Relaxed structures: RbAlSe2O8

Hydrostatic pressure was applied to RbAlSe2O8. The atoms and the lattice relaxed at each pressure.

RbAlSe2O8 (P-3m1), unstable to distortion according to a learned potential, relaxed in PBEsol (Quantum ESPRESSO):
{"group": "P-3m1", "cell": {"a": 5.272, "c": 8.027}, "sites": [["Al", "1b", 0, 0, 0.5], ["O", "2d", "1/3", "2/3", 0.0875], ["O", "6i", 0.1617, 0.3235, 0.3541], ["Rb", "1a", 0, 0, 0], ["Se", "2d", "1/3", "2/3", 0.2895]]}

RbAlSe2O8 (P-3m1), at 4 GPa, relaxed in r2SCAN (VASP):
{"group": "P-3m1", "cell": {"a": 5.216, "c": 7.251}, "sites": [["Al", "1b", 0, 0, 0.5], ["O", "2d", "1/3", "2/3", 0.0453], ["O", "6i", 0.1626, 0.3253, 0.343], ["Rb", "1a", 0, 0, 0], ["Se", "2d", "1/3", "2/3", 0.2679]]}

RbAlSe2O8 (P-3m1), at 4 GPa, relaxed in PBEsol (Quantum ESPRESSO):
{"group": "P-3m1", "cell": {"a": 5.222, "c": 7.258}, "sites": [["Al", "1b", 0, 0, 0.5], ["O", "2d", "1/3", "2/3", 0.0439], ["O", "6i", 0.1618, 0.3237, 0.3409], ["Rb", "1a", 0, 0, 0], ["Se", "2d", "1/3", "2/3", 0.2666]]}

RbAlSe2O8 (P-3m1), at 8 GPa, relaxed in r2SCAN (VASP):
{"group": "P-3m1", "cell": {"a": 5.174, "c": 6.926}, "sites": [["Al", "1b", 0, 0, 0.5], ["O", "2d", "1/3", "2/3", 0.0238], ["O", "6i", 0.1629, 0.3258, 0.3379], ["Rb", "1a", 0, 0, 0], ["Se", "2d", "1/3", "2/3", 0.2568]]}

RbAlSe2O8 (P-3m1), at 8 GPa, relaxed in PBEsol (Quantum ESPRESSO):
{"group": "P-3m1", "cell": {"a": 5.178, "c": 6.913}, "sites": [["Al", "1b", 0, 0, 0.5], ["O", "2d", "1/3", "2/3", 0.0208], ["O", "6i", 0.1622, 0.3244, 0.3356], ["Rb", "1a", 0, 0, 0], ["Se", "2d", "1/3", "2/3", 0.2546]]}

RbAlSe2O8 (P-3m1), at 12 GPa, relaxed in r2SCAN (VASP):
{"group": "P-3m1", "cell": {"a": 5.136, "c": 6.718}, "sites": [["Al", "1b", 0, 0, 0.5], ["O", "2d", "1/3", "2/3", 0.0088], ["O", "6i", 0.1632, 0.3264, 0.3351], ["Rb", "1a", 0, 0, 0], ["Se", "2d", "1/3", "2/3", 0.2493]]}

RbAlSe2O8 (P-3m1), at 12 GPa, relaxed in PBEsol (Quantum ESPRESSO):
{"group": "P-3m1", "cell": {"a": 5.139, "c": 6.696}, "sites": [["Al", "1b", 0, 0, 0.5], ["O", "2d", "1/3", "2/3", 0.0051], ["O", "6i", 0.1625, 0.325, 0.3327], ["Rb", "1a", 0, 0, 0], ["Se", "2d", "1/3", "2/3", 0.2466]]}

RbAlSe2O8 (P-3m1), at 16 GPa, relaxed in r2SCAN (VASP):
{"group": "P-3m1", "cell": {"a": 5.102, "c": 6.565}, "sites": [["Al", "1b", 0, 0, 0.5], ["O", "2d", "1/3", "2/3", 0.9974], ["O", "6i", 0.1635, 0.3269, 0.3333], ["Rb", "1a", 0, 0, 0], ["Se", "2d", "1/3", "2/3", 0.2436]]}

RbAlSe2O8 (P-3m1), at 16 GPa, relaxed in PBEsol (Quantum ESPRESSO):
{"group": "P-3m1", "cell": {"a": 5.103, "c": 6.539}, "sites": [["Al", "1b", 0, 0, 0.5], ["O", "2d", "1/3", "2/3", 0.9929], ["O", "6i", 0.1629, 0.3258, 0.3309], ["Rb", "1a", 0, 0, 0], ["Se", "2d", "1/3", "2/3", 0.2405]]}
